Relaxed structures: amorphous Co77B18Ta5

A learned potential made each cell by melting and quenching, and DFT then relaxed it at 0 K.

A cell of the glass, with its volume free (18 B, 77 Co and 5 Ta atoms), relaxed in r2SCAN:
100
Lattice="10.0674 0 0 0 10.0674 0 0 0 10.0674" pbc="T T T"
Co 7.494 4.39 0.01
Co 4.88 4.637 0.024
Co 4.985 9.254 0.065
Co 7.36 9.004 0.182
Co 7.37 1.674 0.29
Co 4.328 6.87 0.314
B 9.315 8.475 0.336
B 8.93 3.073 0.389
Co 0.714 7.082 0.734
Co 4.763 1.56 0.763
B 0.933 0.742 1.011
Co 3.143 3.306 1.129
Co 2.743 8.911 1.051
B 6.265 0.226 1.269
Co 9.038 0.309 1.283
Ta 6.53 6.438 1.322
B 2.638 6.688 1.306
Co 0.639 2.745 1.505
Co 6.043 3.481 1.633
Co 9.23 5.222 1.634
Co 1.458 5 2.007
Co 2.479 1.027 2.216
Co 8.336 2.937 2.248
Co 8.789 7.663 2.155
Co 0.731 9.185 2.204
Co 4.245 7.751 2.544
Co 6.483 8.647 2.476
Co 4.676 0.048 2.669
Ta 4.007 5.131 2.694
Co 7.122 1.032 2.893
Co 4.496 2.353 2.955
B 8.515 9.454 3.129
Co 7.66 5.056 3.18
Co 1.798 7.098 3.172
Co 2.208 2.982 3.317
Co 10.055 1.296 3.38
Co 2.7 9.278 3.697
Co 9.985 3.766 3.775
Co 9.796 6.098 3.938
Co 5.848 6.45 3.903
Co 5.927 3.794 4.036
B 3.304 1.184 4.17
B 6.935 9.448 4.203
Co 2.004 4.92 4.448
Co 7.842 7.652 4.375
Co 0.144 8.414 4.4
Co 7.911 2.732 4.539
Co 3.593 6.816 4.723
Co 5.128 8.681 4.777
Co 8.516 0.3 4.946
Ta 5.704 1.079 5.151
Co 3.988 3.001 5.198
B 2.071 8.485 5.351
Co 0.866 0.317 5.469
Co 1.798 2.546 5.568
Co 4.898 5.073 5.724
Ta 7.565 5.193 5.657
Co 3.2 0.163 5.91
Co 9.664 2.353 5.912
Co 1.399 6.663 5.854
Co 0.096 4.683 6.034
B 9.338 9.012 6.195
B 7.722 1.505 6.333
Co 9.212 7.033 6.278
Co 6.322 3.055 6.522
Co 5.65 7.125 6.479
Co 7.279 8.886 6.456
Co 2.681 4.627 6.668
Co 3.342 7.884 6.807
Co 1.081 8.737 7.212
Co 4.252 1.769 7.291
Co 5.093 9.44 7.306
Co 9.279 0.533 7.38
B 4.713 3.869 7.375
B 7.536 6.907 7.428
Co 1.544 1.248 7.59
B 2.258 6.302 7.65
Co 0.96 3.519 7.817
Co 8.741 5.297 7.929
Co 6.821 0.755 8.023
Co 6.384 5.108 8.018
Ta 8.299 2.939 8.089
Co 4.178 5.878 8.118
Co 8.78 8.422 8.298
Co 0.446 6.653 8.381
Co 3.106 9.758 8.461
B 4.403 7.934 8.577
Co 3.3 3.398 8.715
B 4.854 0.859 8.947
Co 6.298 7.516 8.854
Co 5.76 2.805 8.958
Co 2.442 7.651 9.131
B 8.591 0.303 9.234
Co 0.047 1.795 9.463
Co 0.709 9.483 9.504
Co 0.041 4.538 9.74
Co 2.331 5.328 9.737
B 1.611 3.26 9.802
Co 2.496 1.337 9.89
Co 8.491 6.641 9.871

A cell of the glass, with its volume free (18 B, 77 Co and 5 Ta atoms), relaxed in r2SCAN:
100
Lattice="10.0662 0 0 0 10.0662 0 0 0 10.0662" pbc="T T T"
Co 3.793 3.453 0.127
Co 5.424 5.297 0.073
Co 7.828 3.719 0.163
Ta 8.094 9.515 0.217
Co 0.427 1.077 0.324
Co 9.134 7.094 0.407
Co 6.567 1.444 0.486
B 8.586 1.88 0.503
B 2.588 1.687 0.628
Co 1.5 7.098 0.747
Co 6.801 7.449 0.91
Ta 2.894 9.474 1.049
Co 3.126 5.387 1.103
Co 10.022 5.086 1.247
Co 1.65 3.338 1.279
Co 4.365 7.283 1.274
Co 5.703 3.476 1.487
Co 4.416 1.438 1.662
Co 0.131 8.888 1.702
B 7.526 2.673 1.921
Ta 7.599 5.302 2.042
Co 9.536 2.907 2.116
B 5.062 5.386 2.094
Co 8.445 0.793 2.279
B 2.677 1.792 2.464
Ta 5.9 9.529 2.501
Co 0.943 0.843 2.605
Co 3.629 3.758 2.79
Co 1.619 5.346 2.845
Co 8.146 8.218 2.831
B 4.022 8.293 2.828
Co 2.076 7.923 2.931
Co 6.126 1.864 3.214
Co 9.889 6.816 3.234
Co 5.865 6.978 3.159
Co 3.305 0.058 3.527
Co 3.701 6.072 3.597
Co 1.419 2.949 3.669
Co 5.748 4.399 3.803
Co 9.688 4.6 3.796
B 9.667 1.695 3.965
Co 7.875 3.097 4.066
Co 0.23 9.186 4.104
Co 7.899 0.254 4.38
Co 3.845 2.119 4.423
Co 7.688 5.931 4.482
Co 4.179 8.275 4.725
Co 6.823 8.233 4.844
B 2.167 9.022 4.864
Co 1.453 0.983 4.995
Co 1.628 7.037 4.984
B 5.804 2.642 5.092
Co 5.571 0.489 5.162
Co 1.819 4.645 5.194
Co 5.422 6.311 5.439
Co 4.093 4.194 5.54
Co 9.892 2.994 5.611
B 3.34 6.059 5.636
Co 9.064 7.947 5.59
B 8.35 4.339 5.657
Co 9.829 5.722 5.907
Co 9.481 0.65 6.027
Co 3.359 0.11 6.117
Co 6.422 4.279 6.215
Co 7.43 2.065 6.342
Co 2.345 2.607 6.391
Co 5.485 8.688 6.642
Co 7.499 9.722 6.609
Co 1.138 8.601 6.746
Co 4.692 2.159 6.826
Co 7.613 6.46 6.807
Co 3.424 7.665 6.798
Co 1.897 6.061 7.214
Co 0.846 4.112 7.446
B 9.77 2.397 7.528
Co 8.496 4.038 7.687
Co 5.381 6.138 7.725
Co 0.91 0.759 7.756
B 3.01 1.181 7.773
Co 9.132 9.001 7.922
Co 3.659 4.426 7.967
Co 6.118 0.561 8.158
Co 9.775 6.721 8.163
B 4.76 8.157 8.368
Co 3.085 9.251 8.437
Co 8.449 1.353 8.538
Co 6.926 8.102 8.489
Ta 6.097 3.258 8.607
B 1.725 7.517 8.579
Co 2.088 2.666 8.868
Co 7.45 5.874 9.111
Co 3.443 6.704 9.135
B 2.162 0.673 9.34
Co 4.268 1.322 9.318
B 9.274 5.069 9.358
Co 0.762 8.986 9.42
Co 9.968 3.183 9.521
Co 1.487 5.118 9.455
B 5.461 7.19 9.59
Co 5.284 9.314 10.038

A cell of the glass, with its volume free (18 B, 77 Co and 5 Ta atoms), relaxed in r2SCAN:
100
Lattice="10.0779 0 0 0 10.0779 0 0 0 10.0779" pbc="T T T"
Ta 2.219 6.756 0.117
Co 7.892 2.416 0.231
Co 2.754 4.124 0.243
Co 8.838 4.558 0.22
Co 0.353 8.655 0.156
Co 6.941 0.378 0.287
Co 8.254 8.386 0.493
Co 4.656 0.256 0.617
Co 0.388 2.803 0.617
Co 5.261 2.665 0.67
B 0.83 4.954 0.712
Co 2.806 1.937 0.902
Co 7.312 6.226 0.866
Ta 4.845 5.485 1.211
Co 0.641 0.606 1.316
B 3.435 8.764 1.289
Co 9.836 6.553 1.52
Co 5.981 8.285 1.451
Co 7 3.772 1.887
B 4.353 1.447 2.238
Co 1.593 8.202 2.19
B 8.403 5.339 2.345
Co 9.006 1.961 2.368
Co 2.192 5.295 2.428
Co 8.212 9.873 2.381
Co 2.625 0.315 2.459
Co 10.076 4.188 2.479
Co 3.777 7.298 2.511
Co 6.41 1.489 2.619
Co 4.255 3.421 2.72
B 9.699 8.313 2.681
Co 7.826 7.509 2.806
Co 4.696 9.486 2.942
Co 1.924 2.63 2.965
B 5.768 7.272 3.19
Co 6.695 5.45 3.442
Co 0.366 0.115 3.557
Co 4.461 5.557 3.899
Co 8.299 3.584 3.99
B 0.823 8.236 4.075
Co 6.605 9.422 4.104
Ta 9.677 6.263 4.218
Co 4.157 1.35 4.286
Co 2.678 9.022 4.279
Co 2.298 6.635 4.419
Co 0.152 2.319 4.475
Co 5.981 3.215 4.469
Co 1.167 4.402 4.548
Co 8.017 1.213 4.701
Co 8.943 8.712 4.703
Co 4.631 7.789 4.817
Ta 3.322 3.75 5.134
Co 2.003 0.94 5.191
Co 6.897 7.3 5.173
B 5.56 4.945 5.501
Co 7.635 5.183 5.511
B 5.687 9.161 5.929
Co 5.904 1.171 5.954
B 2.973 7.716 5.965
Co 1.005 8.284 6.091
Co 9.85 0.407 6.189
B 9.129 2.261 6.205
Co 9.627 4.257 6.161
Co 3.965 5.95 6.349
Co 3.826 9.587 6.31
Co 7.353 3.122 6.546
Co 1.241 2.712 6.631
Co 9.011 6.952 6.598
Co 7.538 9.109 6.575
Co 3.647 1.782 6.701
Ta 1.449 5.872 6.87
Co 5.06 3.783 7.178
Co 6.344 5.774 7.237
Co 5.306 7.783 7.375
Co 1.712 0.083 7.574
Co 7.876 1.043 7.632
Co 2.877 3.87 7.898
Co 2.884 7.898 7.881
Co 8.527 5.081 7.978
Co 9.475 8.907 8.006
Co 9.457 2.65 8.217
Co 5.625 10.005 8.171
B 1.05 7.896 8.337
B 3.682 9.709 8.359
Co 6.045 2.214 8.541
Co 7.588 7.304 8.505
B 7.667 3.359 8.559
Co 4.176 5.778 8.734
B 7.631 9.388 8.721
Co 0.762 4.409 8.788
Co 3.825 1.67 8.929
Co 1.522 1.932 8.927
B 4.518 3.803 9.237
Co 9.8 6.61 9.178
Co 6.416 4.623 9.384
B 5.868 6.735 9.429
B 6.32 8.546 9.513
Co 9.333 0.64 9.567
Co 4.386 8.124 9.694
Co 2.39 9.707 9.925

A cell of the glass, with its volume free (18 B, 77 Co and 5 Ta atoms), relaxed in r2SCAN:
100
Lattice="10.0622 0 0 0 10.0622 0 0 0 10.0622" pbc="T T T"
Co 9.77 7.146 0.018
Co 4.557 3.735 0.163
B 4.037 1.087 0.317
Co 3.881 7.475 0.523
Co 0.379 1.869 0.603
Co 0.284 4.949 0.837
Ta 7.606 5.727 0.95
Co 9.605 9.615 0.885
Co 2.703 2.395 1.145
B 5.845 7.343 1.236
Co 7.749 8.357 1.152
Co 5.575 9.484 1.165
Co 7.257 1.14 1.259
Co 8.638 3.233 1.344
Co 2.816 5.14 1.507
Co 3.292 9.745 1.553
Co 6.313 3.52 1.76
Ta 1.554 7.482 1.812
Co 4.931 1.709 1.943
B 4.083 3.596 2.145
Co 5.097 5.655 2.107
Co 1.281 0.398 2.158
Co 0.871 3.009 2.531
Co 9.288 6.641 2.533
Co 9.081 1.167 2.617
B 9.366 4.603 2.62
Co 4.46 7.972 2.827
Co 6.874 7.361 3.049
Co 1.217 5.247 3.194
Co 6.831 9.74 3.342
B 2.922 4.213 3.368
Co 7.392 4.807 3.435
Co 4.593 0.205 3.64
Co 2.977 2.137 3.625
Co 6.777 2.056 3.625
Ta 9.287 8.874 3.618
Co 2.355 8.966 3.731
Co 5.112 3.868 3.841
Co 8.995 2.983 4.015
Co 3.264 6.263 4.044
Co 0.868 1.111 4.304
Co 0.934 7.262 4.293
B 8.278 6.788 4.357
Co 9.515 5.229 4.61
Co 5.612 6.152 4.591
Co 1.09 3.403 4.863
Co 8.601 0.826 5.031
Co 4.728 2.044 5.231
Co 2.932 0.245 5.444
Co 3.293 4.129 5.414
Ta 4.774 8.431 5.422
Co 7.356 8.214 5.5
Co 6.431 0.556 5.639
Co 7.267 3.094 5.666
B 2.473 2.128 5.788
Co 0.711 9.369 5.813
Co 1.406 5.49 5.865
Co 7.575 5.637 5.876
Co 2.497 7.684 5.968
Co 9.546 7.209 6.071
B 3.81 6.104 6.156
Co 5.447 4.432 6.258
Co 0.141 1.671 6.546
Co 9.37 3.876 6.515
B 3.86 2.902 6.918
Co 8.736 9.465 7.029
Co 5.768 6.593 7.132
Co 4.477 0.627 7.157
B 3.081 9.113 7.167
Co 1.787 3.305 7.289
B 2.244 6.345 7.446
Co 5.855 2.445 7.473
Co 6.221 9.241 7.519
Co 8.039 1.722 7.617
Co 2.039 0.633 7.69
Co 0.887 7.995 7.834
Co 3.654 4.849 7.926
Co 7.563 4.632 7.975
Co 0.345 5.527 8.015
Co 3.821 7.426 8.075
Ta 8.059 7.161 8.173
B 5.58 4.18 8.378
Co 10.011 0.672 8.72
Co 3.521 2.209 8.765
B 1.428 2.18 8.947
Co 9.622 3.275 8.885
B 9.527 8.825 9.032
Co 3.882 9.559 9.148
B 9.009 5.232 9.328
Co 7.749 9.811 9.308
Co 5.794 1.08 9.374
Co 5.975 8.077 9.406
Co 5.611 5.816 9.477
Co 1.993 6.448 9.471
Co 6.975 3.14 9.617
Co 1.971 4.043 9.584
B 8.472 1.681 9.749
B 3.703 5.552 9.847
Co 1.551 8.985 9.829
B 2.245 0.817 9.891
